Relaxed structures: Cmcm NiB(010) on Fm-3m MgO(100)

1 cell of NiB(010) on 1 of MgO(100), with [001] along [011]; the film is strained by +1.8% and +0.0% in the plane and −0.5% along its normal. The learned potential PET-MAD placed the film on the substrate, for up to three pairs of terminations. DFT then relaxed up to 6 Å on each side of the interface, with the rest of the substrate held and the rest of the film rigid, and the same atoms of each slab alone.

The strained slab of Cmcm NiB(010) alone (6 B and 6 Ni atoms), relaxed in r2SCAN+rVV10:
12
Lattice="2.9591 0 0 0 2.9591 0 0 0 22.4" pbc="T T F"
Ni 1.484 1.479 6.634
B 0.004 2.958 7.011
B 1.484 2.959 8.028
Ni 0.004 1.479 8.659
Ni 1.484 2.958 10.121
B 0.004 1.479 10.695
B 1.484 1.478 11.697
Ni 0.003 2.958 12.255
Ni 1.484 1.479 13.733
B 0.004 0.002 14.339
B 1.484 0.001 15.357
Ni 0.004 1.483 15.757
